Relaxed structures from a DFT study of these cases:
- HfCl4 adsorbed on a full inhibitor layer of 2,2,6,6-tetramethyl-3,5-heptanedione (enol) (bound by Hthd + OH* → C11H19O2* + H2O; 1.7 per nm²) on amorphous HfO2 with 6.7 OH per nm²
- the reaction [C11H19O2]* + HfCl4 → Cl* + [C11H19O2]HfCl3* at a full inhibitor layer of 2,2,6,6-tetramethyl-3,5-heptanedione (enol) (bound by Hthd + OH* → C11H19O2* + H2O; 1.7 per nm²) on amorphous HfO2 with 6.7 OH per nm²
- the reaction O-H* + HfCl4 → O-HfCl3* + HCl at a full inhibitor layer of 2,2,6,6-tetramethyl-3,5-heptanedione (enol) (bound by Hthd + OH* → C11H19O2* + H2O; 1.7 per nm²) on amorphous HfO2 with 6.7 OH per nm²
- the reaction HfCl4 → HfCl3* + Cl* at a full inhibitor layer of 2,2,6,6-tetramethyl-3,5-heptanedione (enol) (bound by Hthd + OH* → C11H19O2* + H2O; 1.7 per nm²) on amorphous HfO2 with 6.7 OH per nm²
- HfCl4 adsorbed on a full inhibitor layer of 2,2,6,6-tetramethyl-3,5-heptanedione (enol) (bound by Hthd + OH* → C11H19O2* + H2O; 1.7 per nm²), less one molecule per cell, on amorphous HfO2 with 6.7 OH per nm²
- the reaction HfCl4 → HfCl3* + Cl* at a full inhibitor layer of 2,2,6,6-tetramethyl-3,5-heptanedione (enol) (bound by Hthd + OH* → C11H19O2* + H2O; 1.7 per nm²), less one molecule per cell, on amorphous HfO2 with 6.7 OH per nm²
- the reaction O-H* + HfCl4 → O-HfCl3* + HCl at a full inhibitor layer of 2,2,6,6-tetramethyl-3,5-heptanedione (enol) (bound by Hthd + OH* → C11H19O2* + H2O; 1.7 per nm²), less one molecule per cell, on amorphous HfO2 with 6.7 OH per nm²

They can include metastable forms and reference structures, such as a clean host or a free molecule. Learned potentials proposed many of the starting structures, and made any amorphous part.

A slab (C22Cl4H50Hf29O65), relaxed in r2SCAN+rVV10 with the first 49 atoms held:
170
Lattice="11.0452 0 0 -0.3012 10.8186 0 0 0 32.5" pbc="T T F"
H 3.936 6.808 6
O 4.147 7.473 6.655
H 0.503 1.544 7.021
H 2.618 3.776 7.005
O 1.034 0.885 7.479
O 1.971 3.436 7.627
H 6.892 8.544 7.691
O 1.544 9.102 7.869
O 9.528 8.735 8.066
Hf 3.057 7.979 8.209
H 4.377 10.627 8.22
O 2.018 6.307 8.3
O 4.565 9.685 8.312
O 6.901 8.257 8.61
Hf -0.088 9.996 8.559
O 10.165 4.413 8.75
Hf 2.333 1.742 8.914
O 4.261 1.958 8.916
Hf 1.026 4.792 8.981
H 6.879 6.044 8.958
O 9.872 0.572 9.287
O 6.962 5.309 9.578
O 7.571 2.533 9.751
Hf 8.725 8.243 9.782
O 1.72 0.124 9.932
Hf 5.617 9.168 10.042
O 1.548 3.061 10.13
Hf 8.717 4.309 10.109
O 3.958 7.954 10.117
Hf 5.618 2.347 10.356
O 9.403 6.454 10.389
O 10.53 9.066 10.431
O 5.564 0.263 10.567
Hf 8.797 1.012 10.78
O 7.66 9.826 10.836
O 0.983 5.385 10.872
O 5.046 4.194 10.951
O 6.887 7.56 10.973
O 9.74 2.813 11.216
Hf 6.206 5.764 11.69
O 1.466 8.172 11.661
Hf 0.733 10.249 11.7
Hf -0.152 6.857 11.828
Hf 0.517 3.438 11.92
O 7.726 4.499 11.956
O 4.279 2.079 12.061
O 6.846 1.814 12.203
Hf 3.387 7.977 12.179
O 5.192 9.052 12.168
O 9.957 0.185 12.244
O 1.004 1.499 12.368
O 4.145 6.133 12.383
O 10.267 5.045 12.574
O 2.779 10.166 12.557
Hf 5.207 0.322 12.665
Hf 4.018 3.944 12.766
O 9.385 8.114 12.787
Hf 7.346 8.692 12.793
O 2.04 4.131 13.2
O 6.753 6.86 13.469
Hf 7.388 3.155 13.636
O 5.761 4.381 13.603
O 6.65 10.425 13.646
O 0.431 9.891 13.728
O 0.407 6.873 13.885
Hf 10.669 1.045 13.967
O 10.934 3.129 14.159
O 3.004 8.137 14.284
O 8.771 1.746 14.409
O 4.315 0.331 14.479
Hf 10.295 5.123 14.533
O 3.787 3.017 14.662
Hf 10.087 8.595 14.722
Hf 2.244 10.146 14.714
O 8.302 4.709 14.812
O 7.897 8.633 14.89
O 6.4 1.964 15.008
O 1.45 1.206 15.088
Hf 1.833 3.209 15.077
H 5.518 5.128 15.339
O 9.549 10.489 15.273
Hf 7.782 0.195 15.366
Hf 7.497 6.594 15.364
Hf 1.847 6.957 15.418
O 9.549 6.775 15.559
O 0.945 4.989 15.661
O 0.931 8.618 15.922
Hf 4.641 1.668 16.005
O 5.78 5.632 16.148
O 3.31 0.047 16.635
O 6.1 0.267 16.686
O 3.137 6.102 16.65
O 2.94 3.167 16.978
H 9.745 1.635 17.14
H 0.585 0.011 17.186
O 5.437 3.219 17.22
H 6.39 3.344 17.152
H 8.585 4.636 17.224
O 7.995 10.177 17.319
H 2.753 0.116 17.419
H 10.793 5.477 17.444
O 7.597 7.241 17.37
H 5.687 10.424 17.374
Hf 4.307 4.962 17.677
H 2.649 2.707 17.806
C 8.65 7.343 18.099
C 8.956 9.857 18.072
C 9.628 1.521 18.223
H 4.304 9.052 18.16
C 8.411 4.84 18.285
C 0.206 10.774 18.272
C 9.299 8.534 18.403
H 8.58 1.7 18.479
H 7.344 4.952 18.451
C 10.661 5.84 18.458
H 0.218 6.739 18.568
H 0.607 9.811 18.591
C 10.097 0.151 18.699
H 1.112 0.742 18.726
H 10.239 2.29 18.701
O 4.787 6.78 18.707
H 8.75 3.969 18.842
C 9.178 6.066 18.762
H 6.686 8.755 18.933
H 0.014 5.075 19.129
H 10.148 8.434 19.062
C 4.079 9.382 19.175
H 3.012 9.23 19.341
H 4.27 10.452 19.267
O 2.91 4.807 19.414
H 2.836 3.793 19.522
O 5.512 4.412 19.541
Cl 3.057 1.897 19.602
C 4.842 7.129 19.919
C 6.399 9 19.953
H 6.507 10.077 20.099
C 9.992 0.098 20.232
C 4.928 8.625 20.198
C 8.957 6.214 20.279
H 6.641 2.44 20.455
H 7.892 6.32 20.499
H 8.964 0.26 20.564
H 7.072 8.493 20.647
H 10.034 9.961 20.63
H 10.62 0.884 20.658
C 5.487 4.877 20.698
H 9.477 7.081 20.687
Cl 1.349 7.669 20.708
H 9.331 5.326 20.792
H 7.961 3.532 20.904
C 4.9 6.169 20.982
Hf 2.429 5.676 21.195
C 7.07 3.022 21.271
H 4.391 2.597 21.597
Cl 0.823 4.039 21.641
C 4.554 9.031 21.624
H 4.583 10.121 21.682
C 6.046 4.013 21.83
H 3.551 8.718 21.907
H 5.084 6.576 21.964
H 7.375 2.342 22.068
C 4.848 3.209 22.375
H 5.261 8.645 22.361
H 7.449 5.499 22.613
H 4.093 3.856 22.829
C 6.659 4.835 22.968
H 5.207 2.553 23.172
H 5.909 5.427 23.495
Cl 2.884 6.093 23.494
H 7.101 4.152 23.695

A slab (C22Cl3H49Hf29O65), relaxed in r2SCAN+rVV10 with the first 49 atoms held:
168
Lattice="11.0452 0 0 -0.3012 10.8186 0 0 0 32.5" pbc="T T F"
H 3.936 6.808 6
O 4.147 7.473 6.655
H 0.503 1.544 7.021
H 2.618 3.776 7.005
O 1.034 0.885 7.479
O 1.971 3.436 7.627
H 6.892 8.544 7.691
O 1.544 9.102 7.869
O 9.528 8.735 8.066
Hf 3.057 7.979 8.209
H 4.377 10.627 8.22
O 2.018 6.307 8.3
O 4.565 9.685 8.312
O 6.901 8.257 8.61
Hf -0.088 9.996 8.559
O 10.165 4.413 8.75
Hf 2.333 1.742 8.914
O 4.261 1.958 8.916
Hf 1.026 4.792 8.981
H 6.879 6.044 8.958
O 9.872 0.572 9.287
O 6.962 5.309 9.578
O 7.571 2.533 9.751
Hf 8.725 8.243 9.782
O 1.72 0.124 9.932
Hf 5.617 9.168 10.042
O 1.548 3.061 10.13
Hf 8.717 4.309 10.109
O 3.958 7.954 10.117
Hf 5.618 2.347 10.356
O 9.403 6.454 10.389
O 10.53 9.066 10.431
O 5.564 0.263 10.567
Hf 8.797 1.012 10.78
O 7.66 9.826 10.836
O 0.983 5.385 10.872
O 5.046 4.194 10.951
O 6.887 7.56 10.973
O 9.74 2.813 11.216
Hf 6.206 5.764 11.69
O 1.466 8.172 11.661
Hf 0.733 10.249 11.7
Hf -0.152 6.857 11.828
Hf 0.517 3.438 11.92
O 7.726 4.499 11.956
O 4.279 2.079 12.061
O 6.846 1.814 12.203
Hf 3.387 7.977 12.179
O 5.192 9.052 12.168
O 9.96 0.184 12.24
O 1.008 1.5 12.371
O 4.152 6.131 12.382
O 2.776 10.157 12.546
O 10.268 5.044 12.572
Hf 5.213 0.321 12.655
Hf 4.019 3.943 12.773
O 9.388 8.115 12.793
Hf 7.351 8.694 12.793
O 2.042 4.13 13.204
O 6.766 6.862 13.481
Hf 7.39 3.163 13.638
O 5.761 4.374 13.607
O 6.651 10.43 13.626
O 0.431 9.886 13.723
O 0.413 6.868 13.889
Hf 10.671 1.046 13.962
O 10.934 3.13 14.158
O 3.007 8.132 14.278
O 8.772 1.751 14.392
O 4.299 0.336 14.454
Hf 10.297 5.128 14.533
O 3.778 3.021 14.693
Hf 10.097 8.601 14.727
Hf 2.244 10.125 14.697
O 8.306 4.718 14.812
O 7.899 8.661 14.893
O 6.407 1.962 15.028
O 1.448 1.195 15.096
Hf 1.822 3.203 15.082
Hf 7.785 0.199 15.35
O 9.56 10.495 15.268
H 5.552 5.13 15.414
Hf 7.502 6.612 15.376
Hf 1.865 6.947 15.431
O 9.554 6.783 15.562
O 0.936 4.981 15.683
O 0.949 8.624 15.923
Hf 4.636 1.642 15.986
O 5.846 5.64 16.203
O 6.062 0.19 16.629
O 3.168 6.117 16.643
O 3.026 10.803 16.633
O 2.857 3.083 17.015
H 9.932 1.799 17.067
O 5.349 3.195 17.228
H 6.305 3.313 17.231
H 8.742 4.828 17.267
H 5.632 10.316 17.282
O 8.04 10.432 17.344
H 0.808 0.267 17.369
H -0.124 5.925 17.395
O 7.656 7.429 17.357
H 2.414 10.802 17.374
H 2.34 2.88 17.804
Hf 4.308 4.995 17.778
C 8.722 7.566 18.047
C 9.044 10.085 18.027
C 9.75 1.738 18.146
H 8.692 1.94 18.321
C 8.56 5.065 18.32
C 9.399 8.762 18.301
H 4.177 9.013 18.328
C 0.616 0.194 18.442
C 10.777 6.157 18.445
H 7.487 5.15 18.478
H 10.333 2.519 18.636
C 10.162 0.377 18.696
O 4.935 6.748 18.738
H 0.338 7.022 18.697
C 9.287 6.33 18.756
H 0.695 10.056 18.805
H 8.925 4.226 18.906
H 10.268 8.654 18.933
H 6.633 8.971 18.912
H 1.16 0.989 18.966
H 0.101 5.28 18.991
O 2.917 4.85 19.317
C 3.949 9.194 19.379
O 5.548 4.303 19.487
H 2.951 8.8 19.573
H 3.934 10.272 19.56
C 6.362 9.174 19.948
C 5.093 7.055 19.972
H 6.301 10.257 20.087
C 9.868 0.309 20.204
H 7.46 2.778 20.151
C 9.058 6.539 20.265
C 5.001 8.549 20.289
H 8.799 0.417 20.397
H 7.99 6.552 20.487
H 9.498 7.469 20.619
H 7.155 8.792 20.595
H 9.898 10.177 20.628
H 10.392 1.114 20.72
C 5.706 4.769 20.653
H 5.145 2.151 20.78
H 9.513 5.72 20.824
Hf 1.97 5.225 20.88
Cl 0.285 3.589 21.032
C 5.391 6.11 20.963
C 7.602 3.23 21.133
H 8.359 4.008 21.058
Cl 1.281 7.464 21.147
C 6.274 3.776 21.676
H 7.977 2.467 21.818
C 5.312 2.577 21.772
C 4.679 8.829 21.758
H 4.523 9.903 21.886
H 5.515 6.45 21.978
H 3.773 8.318 22.086
H 4.354 2.851 22.207
H 5.765 1.811 22.406
H 5.5 8.542 22.417
Cl 2.952 4.871 22.978
H 7.251 5.202 22.993
C 6.521 4.392 23.05
H 5.606 4.775 23.501
H 6.928 3.63 23.718

A slab (C22Cl4H50Hf29O65), relaxed in r2SCAN+rVV10 with the first 49 atoms held:
170
Lattice="11.0452 0 0 -0.3012 10.8186 0 0 0 32.5" pbc="T T F"
H 3.936 6.808 6
O 4.147 7.473 6.655
H 0.503 1.544 7.021
H 2.618 3.776 7.005
O 1.034 0.885 7.479
O 1.971 3.436 7.627
H 6.892 8.544 7.691
O 1.544 9.102 7.869
O 9.528 8.735 8.066
Hf 3.057 7.979 8.209
H 4.377 10.627 8.22
O 2.018 6.307 8.3
O 4.565 9.685 8.312
O 6.901 8.257 8.61
Hf -0.088 9.996 8.559
O 10.165 4.413 8.75
Hf 2.333 1.742 8.914
O 4.261 1.958 8.916
Hf 1.026 4.792 8.981
H 6.879 6.044 8.958
O 9.872 0.572 9.287
O 6.962 5.309 9.578
O 7.571 2.533 9.751
Hf 8.725 8.243 9.782
O 1.72 0.124 9.932
Hf 5.617 9.168 10.042
O 1.548 3.061 10.13
Hf 8.717 4.309 10.109
O 3.958 7.954 10.117
Hf 5.618 2.347 10.356
O 9.403 6.454 10.389
O 10.53 9.066 10.431
O 5.564 0.263 10.567
Hf 8.797 1.012 10.78
O 7.66 9.826 10.836
O 0.983 5.385 10.872
O 5.046 4.194 10.951
O 6.887 7.56 10.973
O 9.74 2.813 11.216
Hf 6.206 5.764 11.69
O 1.466 8.172 11.661
Hf 0.733 10.249 11.7
Hf -0.152 6.857 11.828
Hf 0.517 3.438 11.92
O 7.726 4.499 11.956
O 4.279 2.079 12.061
O 6.846 1.814 12.203
Hf 3.387 7.977 12.179
O 5.192 9.052 12.168
O 9.949 0.16 12.231
O 0.975 1.483 12.321
O 4.154 6.101 12.376
O 2.833 10.16 12.539
O 10.288 5.036 12.56
Hf 5.187 0.309 12.683
Hf 4.002 3.963 12.666
O 9.367 8.094 12.776
Hf 7.337 8.686 12.792
O 2.129 3.913 13.333
O 6.732 6.83 13.47
O 6.624 10.416 13.628
Hf 7.373 3.049 13.732
O 5.603 4.136 13.744
O 0.435 9.859 13.694
Hf 10.663 1.021 13.948
O 0.398 6.869 13.859
O 10.883 3.118 14.14
O 2.997 8.128 14.243
O 8.761 1.675 14.362
O 4.209 0.612 14.455
Hf 10.264 5.115 14.524
Hf 10.117 8.58 14.717
Hf 2.249 10.171 14.663
O 8.27 4.685 14.77
O 7.883 8.656 14.882
O 1.476 1.159 14.979
H 5.65 4.991 15.104
O 6.482 1.849 15.205
Hf 1.689 3.154 15.257
O 9.586 10.459 15.27
Hf 7.829 0.073 15.388
Hf 7.504 6.609 15.388
Hf 1.85 6.949 15.412
O 9.532 6.769 15.547
O 0.912 5.041 15.638
O 3.568 3.181 15.93
O 0.885 8.587 15.902
O 5.836 5.493 15.956
Hf 4.759 1.409 16.28
O 3.006 10.557 16.549
O 5.713 10.553 16.474
O 3.187 6.116 16.587
H 5.555 9.803 17.057
H 6.638 3.202 17.223
H 8.579 5.009 17.204
Hf 4.394 4.754 17.326
O 7.5 7.39 17.307
H 2.464 10.444 17.345
O 5.71 3.042 17.417
O 8.036 10.448 17.396
Cl 0.576 2.665 17.464
H 10.713 6.458 17.61
H 4.298 8.021 17.881
H 8.303 1.955 18.239
O 3.978 1.507 18.333
C 8.489 5.014 18.294
C 8.267 7.542 18.337
H 7.458 4.797 18.58
C 8.194 10.081 18.597
H 9.121 4.202 18.65
C 10.487 6.471 18.677
H 4.716 1.947 18.792
O 3.035 3.93 18.798
H 2.409 6.8 18.837
C 4.538 8.498 18.834
O 5.045 5.8 18.861
C 8.975 6.314 18.922
H 5.621 8.638 18.893
H 4.055 9.477 18.873
H 6.26 0.456 18.966
H 9.855 1.71 19.049
C 8.473 8.754 18.982
H -0.188 7.408 19.095
Cl 0.994 10.705 19.098
C 8.777 1.689 19.187
H -0.037 5.636 19.152
H 2.61 4.631 19.312
Hf 2.283 2.058 19.452
C 8.315 0.327 19.678
C 2.561 7.303 19.796
H 1.974 8.223 19.779
C 6.793 0.387 19.915
H 8.495 2.446 19.919
C 4.81 6.33 20.048
C 4.045 7.646 20.012
H 8.937 8.669 19.951
C 8.744 6.21 20.438
H 6.13 10.324 20.443
H 6.559 1.279 20.498
O 6.096 3.687 20.484
H 2.181 6.672 20.605
H 7.683 6.265 20.681
Cl 0.713 3.301 20.782
H 9.13 5.247 20.781
H 9.788 10.685 20.862
C 9.015 0 20.998
H 9.272 6.988 20.992
C 5.159 5.734 21.219
H 3.701 9.418 21.186
C 4.174 8.443 21.311
Cl 3.528 1.489 21.368
C 5.812 4.448 21.406
H 8.298 9.928 21.473
H 5.22 8.601 21.584
H 8.868 0.832 21.688
H 4.931 6.288 22.114
H 3.676 7.943 22.144
H 7.701 2.691 22.304
H 6.125 1.94 22.572
C 6.805 2.715 22.925
C 6.15 4.09 22.87
H 8.079 5.11 22.919
H 4.115 3.411 23.286
C 7.124 5.129 23.446
H 6.726 6.144 23.397
C 4.863 4.082 23.71
H 4.422 5.076 23.797
H 7.091 2.483 23.953
H 7.316 4.895 24.497
H 5.098 3.736 24.72

A slab (C22H50Hf28O65), relaxed in r2SCAN+rVV10 with the first 49 atoms held:
165
Lattice="11.0452 0 0 -0.3012 10.8186 0 0 0 30" pbc="T T F"
H 3.936 6.808 6
O 4.147 7.473 6.655
H 0.503 1.544 7.021
H 2.618 3.776 7.005
O 1.034 0.885 7.479
O 1.971 3.436 7.627
H 6.892 8.544 7.691
O 1.544 9.102 7.87
O 9.528 8.735 8.066
Hf 3.057 7.979 8.209
H 4.377 10.627 8.22
O 2.018 6.307 8.3
O 4.565 9.685 8.312
O 6.901 8.257 8.61
Hf -0.088 9.996 8.559
O 10.165 4.413 8.75
Hf 2.333 1.742 8.914
O 4.261 1.958 8.916
Hf 1.026 4.792 8.981
H 6.879 6.044 8.958
O 9.872 0.572 9.287
O 6.962 5.309 9.578
O 7.571 2.533 9.751
Hf 8.725 8.243 9.782
O 1.72 0.124 9.932
Hf 5.617 9.168 10.042
O 1.548 3.061 10.13
Hf 8.717 4.309 10.109
O 3.958 7.954 10.117
Hf 5.618 2.347 10.356
O 9.403 6.454 10.389
O 10.53 9.066 10.431
O 5.564 0.263 10.567
Hf 8.797 1.012 10.78
O 7.66 9.826 10.836
O 0.983 5.385 10.872
O 5.046 4.194 10.951
O 6.887 7.56 10.973
O 9.74 2.813 11.216
Hf 6.206 5.764 11.69
O 1.466 8.172 11.661
Hf 0.733 10.249 11.7
Hf -0.152 6.857 11.828
Hf 0.517 3.438 11.92
O 7.726 4.499 11.956
O 4.279 2.079 12.061
O 6.846 1.814 12.203
Hf 3.387 7.977 12.179
O 5.192 9.052 12.168
O 9.955 0.188 12.255
O 1.005 1.494 12.361
O 4.176 6.144 12.362
O 10.26 5.048 12.578
O 2.783 10.174 12.569
Hf 5.179 0.318 12.668
Hf 4.026 3.954 12.792
O 9.405 8.121 12.798
Hf 7.362 8.697 12.776
O 2.039 4.13 13.148
O 6.808 6.855 13.464
Hf 7.398 3.155 13.619
O 5.77 4.382 13.626
O 6.675 10.44 13.617
O 0.438 9.905 13.72
O 0.416 6.836 13.896
Hf 10.707 1.061 13.975
O 10.952 3.141 14.134
O 3 8.103 14.278
O 8.788 1.761 14.415
O 4.395 0.152 14.545
O 3.773 2.792 14.56
Hf 10.243 5.119 14.554
Hf 10.133 8.622 14.728
Hf 2.236 10.09 14.736
O 8.269 4.726 14.875
O 7.892 8.667 14.889
O 6.404 1.953 14.986
Hf 1.85 3.3 15.031
O 1.465 1.223 15.102
H 5.513 5.359 15.086
Hf 7.795 0.194 15.328
O 3.224 5.225 15.344
O 9.568 10.503 15.3
Hf 7.538 6.668 15.378
Hf 1.861 6.821 15.364
O 9.566 6.823 15.568
O 0.763 4.943 15.794
Hf 4.635 1.624 15.944
O 0.955 8.624 15.866
O 5.712 5.79 15.967
O 3.295 0.026 16.712
O 6.172 0.331 16.733
H 6.313 3.494 16.846
O 2.925 3.046 16.918
H 9.658 1.41 17.03
O 5.405 3.334 17.13
Hf 4.106 5.025 17.103
H 2.551 0.241 17.283
O 2.586 6.588 17.342
O 7.947 9.895 17.256
H 5.742 10.411 17.332
H 9.43 4.827 17.455
O 7.666 7.014 17.474
H 0.164 10.627 17.542
H 2.576 2.903 17.806
H 10.732 5.884 18.01
C 9.326 1.412 18.071
H 8.241 1.542 18.108
H 2.505 7.224 18.054
C 8.735 9.73 18.212
C 9.921 5.234 18.34
H 4.411 9.141 18.316
C 8.467 7.226 18.449
H 9.783 2.28 18.549
O 4.897 6.453 18.549
H 6.105 8.654 18.491
H 7.16 4.865 18.574
C -0.065 10.771 18.601
C 9.768 0.138 18.791
C 8.975 8.471 18.815
H 10.356 4.403 18.899
H 0.76 0.843 18.968
O 3.437 4.25 19.043
C 5.244 9.058 19.022
H 0.31 9.905 19.15
C 8.912 5.975 19.231
H 5.485 10.063 19.383
C 7.712 5.059 19.492
C 4.599 6.75 19.744
H 9.644 8.481 19.66
H 1.288 3.145 19.906
H 8.064 4.104 19.892
H 3.533 1.924 20.009
H 7.019 5.493 20.216
C 4.867 8.184 20.212
H 2.75 8.723 20.176
C 9.428 0.281 20.282
C 3.508 4.615 20.262
H 8.35 0.398 20.423
H 10.561 6.772 20.433
C 9.591 6.287 20.568
H 9.921 1.171 20.684
C 4.025 5.844 20.653
H 6.942 7.854 20.767
C 1.438 3.446 20.944
C 3.599 8.759 20.864
H 9.454 10.238 20.866
C 3.651 2.269 21.037
H 0.902 4.383 21.104
H 9.765 5.348 21.097
H 3.775 9.806 21.118
H 4.721 2.359 21.241
H 8.971 6.919 21.208
C 6.013 8.182 21.234
C 2.932 3.608 21.259
H 1.001 2.682 21.592
H 6.168 9.199 21.605
H 3.233 1.514 21.707
H 3.942 6.142 21.686
H 3.32 8.23 21.776
H 5.798 7.536 22.087
C 3.099 4.037 22.714
H 2.557 4.96 22.928
H 4.151 4.183 22.971
H 2.699 3.261 23.369

A slab (C22Cl4H50Hf29O65), relaxed in r2SCAN+rVV10 with the first 49 atoms held:
170
Lattice="11.0452 0 0 -0.3012 10.8186 0 0 0 32.5" pbc="T T F"
H 3.936 6.808 6
O 4.147 7.473 6.655
H 0.503 1.544 7.021
H 2.618 3.776 7.005
O 1.034 0.885 7.479
O 1.971 3.436 7.627
H 6.892 8.544 7.691
O 1.544 9.102 7.869
O 9.528 8.735 8.066
Hf 3.057 7.979 8.209
H 4.377 10.627 8.22
O 2.018 6.307 8.3
O 4.565 9.685 8.312
O 6.901 8.257 8.61
Hf -0.088 9.996 8.559
O 10.165 4.413 8.75
Hf 2.333 1.742 8.914
O 4.261 1.958 8.916
Hf 1.026 4.792 8.981
H 6.879 6.044 8.958
O 9.872 0.572 9.287
O 6.962 5.309 9.578
O 7.571 2.533 9.751
Hf 8.725 8.243 9.782
O 1.72 0.124 9.932
Hf 5.617 9.168 10.042
O 1.548 3.061 10.13
Hf 8.717 4.309 10.109
O 3.958 7.954 10.117
Hf 5.618 2.347 10.356
O 9.403 6.454 10.389
O 10.53 9.066 10.431
O 5.564 0.263 10.567
Hf 8.797 1.012 10.78
O 7.66 9.826 10.836
O 0.983 5.385 10.872
O 5.046 4.194 10.951
O 6.887 7.56 10.973
O 9.74 2.813 11.216
Hf 6.206 5.764 11.69
O 1.466 8.172 11.661
Hf 0.733 10.249 11.7
Hf -0.152 6.857 11.828
Hf 0.517 3.438 11.92
O 7.726 4.499 11.956
O 4.279 2.079 12.061
O 6.846 1.814 12.203
Hf 3.387 7.977 12.179
O 5.192 9.052 12.168
O 10.011 0.17 12.213
O 1.028 1.508 12.354
O 4.194 6.15 12.365
O 10.255 5.053 12.588
O 2.808 10.187 12.585
Hf 5.172 0.307 12.668
Hf 4.027 3.955 12.785
O 9.401 8.127 12.807
Hf 7.374 8.707 12.766
O 2.041 4.146 13.146
O 6.804 6.864 13.481
Hf 7.387 3.169 13.597
O 5.766 4.345 13.611
O 6.701 10.444 13.558
O 0.452 9.909 13.72
O 0.394 6.857 13.905
Hf 10.748 1.069 13.953
O -0.082 3.15 14.143
O 8.812 1.76 14.175
O 3.009 8.102 14.267
O 3.757 2.779 14.54
O 4.463 0.161 14.582
Hf 10.221 5.126 14.563
Hf 10.156 8.615 14.743
Hf 2.262 10.107 14.747
O 8.22 4.749 14.879
O 7.9 8.693 14.92
Hf 1.848 3.316 15.03
O 1.496 1.235 15.072
O 6.454 1.815 15.122
Hf 7.903 0.242 15.23
H 5.097 6.128 15.264
O 9.594 10.522 15.312
O 3.258 5.276 15.359
Hf 7.487 6.694 15.37
Hf 1.868 6.823 15.368
O 9.537 6.819 15.573
O 0.782 4.972 15.753
Hf 4.61 1.701 15.944
O 0.968 8.644 15.854
O 5.574 6.27 16.108
H 6.334 3.72 16.523
O 3.35 0.027 16.649
O 5.403 3.62 16.738
O 2.936 3.056 16.899
O 6.954 10.348 17.138
Cl 8.7 2.032 17.157
H 9.83 4.701 17.19
Hf 4.032 5.053 17.202
H 7.183 9.402 17.215
H 2.755 0.119 17.4
O 2.51 6.606 17.366
H 0.588 0.3 17.496
H 7.496 4.852 17.552
O 7.823 7.463 17.551
H 2.602 2.871 17.789
H 2.383 7.215 18.097
H 1.5 8.964 18.113
C 10.086 4.966 18.212
H -0.01 5.502 18.202
C 8.828 7.147 18.251
Cl 5.417 1.436 18.533
C 0.584 0.508 18.57
C 7.642 4.999 18.625
C 9.917 8.015 18.555
H 3.94 8.696 18.623
H -0.2 7.492 18.725
H 5.674 8.765 18.674
H 10.837 1.222 18.777
H 10.207 4.032 18.76
O 4.756 6.253 18.769
H 1.531 0.979 18.854
C 8.938 5.751 18.858
C 9.912 9.329 18.918
Hf 7.74 0.607 18.982
H 6.783 5.537 19.011
O 8.822 10.036 19.01
H 7.693 4.015 19.08
O 3.249 4.107 19.064
C 1.382 9.202 19.175
C 4.783 8.874 19.291
C 0.125 10.034 19.387
H 2.243 9.786 19.503
H 4.713 9.895 19.648
H 0.956 2.977 19.826
H 1.376 8.282 19.769
C 4.312 6.572 19.929
H 6.873 7.392 20.05
H 3.204 1.733 20.141
Cl 8.942 2.254 20.308
C 3.12 4.482 20.281
C 9.25 5.877 20.365
H 10.274 6.218 20.524
C 4.814 7.884 20.467
C 3.499 5.752 20.701
H 9.142 4.892 20.82
C 1.054 3.277 20.868
H 8.584 6.57 20.874
C 6.253 7.582 20.923
C -0.03 10.337 20.885
H 0.479 4.193 21.011
H 10.449 0.147 21.084
C 3.293 2.161 21.138
H 1.164 0.037 21.24
Cl 6.87 0.054 21.154
H 4.357 2.295 21.342
C 2.521 3.48 21.259
H 2.942 8.467 21.445
H 0.604 2.499 21.485
H 6.67 8.424 21.468
H -0.132 9.408 21.452
H 6.275 6.699 21.568
H 3.273 6.062 21.705
C 4.01 8.405 21.66
H 2.897 1.446 21.862
H 4.368 9.403 21.912
H 4.146 7.777 22.543
C 2.582 3.952 22.712
H 1.991 4.855 22.877
H 3.608 4.138 23.036
H 2.165 3.171 23.35
